Relaxed structures: β-In0.25Ga1.75O3/β-Al1.25Ga0.75O3 on β-Al0.5Ga1.5O3(010)

Each layer is strained to the substrate's lattice, and an alloy is one ordered cell. In a superlattice, the layers' middles were held while the interfaces relaxed.

A superlattice of the two layers (Al18Ga35In3O84), relaxed in r2SCAN:
140
Lattice="5.761 0 0 -2.9107 11.788 0 0 0 21.1965" pbc="T T T"
O 0.14 1.838 0.001
O 2.783 2.03 -0.001
Al 2.941 3.976 0
O 0.124 9.771 0
O 2.666 9.856 0
O 1.509 0.002 1.421
O 4.271 0.059 1.441
Al 1.369 1.854 1.445
O 1.571 3.795 1.444
Ga -0.021 4.806 1.437
Ga 2.854 6.941 1.43
O 4.104 3.976 1.462
O -1.295 7.827 1.495
O 1.292 7.98 1.487
Al 1.471 9.948 1.455
Al 4.328 1.058 2.911
O 0.165 1.862 2.91
O 2.774 2.032 2.913
Al 2.937 3.983 2.926
O 0.043 5.904 2.908
O 2.8 5.86 2.914
Al -0.07 7.781 2.926
O 0.123 9.741 2.919
O 2.637 9.91 2.921
Ga -1.48 10.72 2.904
O 1.505 0.008 4.384
O 4.271 0.066 4.384
Al 1.359 1.862 4.384
O 1.571 3.796 4.384
O 4.116 3.957 4.384
Ga -0.018 4.812 4.384
Ga 2.873 6.969 4.384
O -1.26 7.835 4.384
O 1.278 7.976 4.384
Al 1.465 9.951 4.384
Al 4.323 1.069 5.846
O 0.158 1.871 5.846
O 2.77 2.034 5.846
Al 2.937 3.983 5.846
O 0.044 5.914 5.846
O 2.811 5.863 5.846
Al -0.07 7.785 5.846
O 0.125 9.74 5.846
O 2.638 9.891 5.846
Ga -1.483 10.71 5.846
O 4.263 0.049 7.298
Al 1.364 1.845 7.303
O 1.573 3.801 7.301
O 4.118 3.98 7.282
Ga -0.013 4.826 7.319
Ga 2.874 6.962 7.322
O -1.261 7.835 7.307
O 1.281 7.976 7.305
Al 1.466 9.946 7.309
O -1.408 11.776 7.328
O 0.128 1.834 8.726
O 2.783 2.025 8.734
Al 2.944 3.983 8.725
Al 4.302 1.038 8.765
O 2.823 5.884 8.817
O 0.065 5.952 8.773
Al -0.064 7.808 8.763
O 0.124 9.736 8.77
O 2.631 9.871 8.782
Ga -1.491 10.684 8.796
O 1.545 3.818 10.138
O 4.223 3.929 10.078
O 4.265 0.011 10.216
Ga 0.011 4.868 10.242
O -1.259 7.865 10.22
O 1.281 8 10.228
Ga 1.297 1.824 10.263
Ga 2.872 7.037 10.262
Al 1.466 9.928 10.262
O -1.438 11.71 10.307
O 0.129 9.773 11.743
Ga 4.281 0.968 11.791
O 0.105 1.888 11.805
O 2.679 1.899 11.818
In 2.993 4.027 11.761
O 0.047 5.868 11.799
O 2.845 6.116 11.844
Ga -0.098 7.804 11.783
O 2.647 9.845 11.752
Ga -1.49 10.687 11.822
O 4.265 0.009 13.363
Ga 1.272 1.801 13.365
O 1.501 3.798 13.351
O 4.317 3.896 13.354
Ga 0.039 4.911 13.373
Ga 2.888 7.106 13.38
O -1.255 7.929 13.355
O 1.266 7.982 13.356
Ga 1.509 9.916 13.353
O -1.477 11.67 13.37
Ga 4.275 0.981 14.93
O 0.119 1.844 14.93
O 2.669 1.887 14.93
In 2.971 4.026 14.93
O 0.068 5.903 14.93
O 2.859 6.129 14.93
Ga -0.096 7.825 14.93
O 0.122 9.776 14.93
O 2.688 9.808 14.93
Ga -1.481 10.705 14.93
O 4.269 0.014 16.497
Ga 1.267 1.791 16.497
O 1.488 3.798 16.497
O 4.321 3.898 16.497
Ga 0.033 4.926 16.497
Ga 2.885 7.098 16.497
O -1.255 7.907 16.497
O 1.268 7.976 16.497
Ga 1.506 9.918 16.497
O -1.471 11.67 16.497
O 2.835 6.093 18.029
Ga 4.288 0.975 18.076
O 0.115 1.888 18.076
O 2.676 1.89 18.059
In 2.99 4.007 18.106
O 0.034 5.853 18.091
Ga -0.101 7.799 18.08
O 0.121 9.766 18.082
O 2.677 9.843 18.068
Ga -1.475 10.704 18.054
Ga 1.293 1.823 19.64
Ga 0.003 4.841 19.649
Ga 2.864 6.993 19.627
O -1.298 7.878 19.621
O 1.28 7.961 19.622
Ga 1.506 9.937 19.632
O -1.445 11.701 19.595
O 4.273 0.074 19.685
O 1.547 3.806 19.756
O 4.201 3.922 19.816
O 0.057 5.884 21.146
O 2.823 5.884 21.107
Ga -1.483 10.717 21.138
Al 4.308 1.057 21.168
Ga -0.104 7.794 21.161
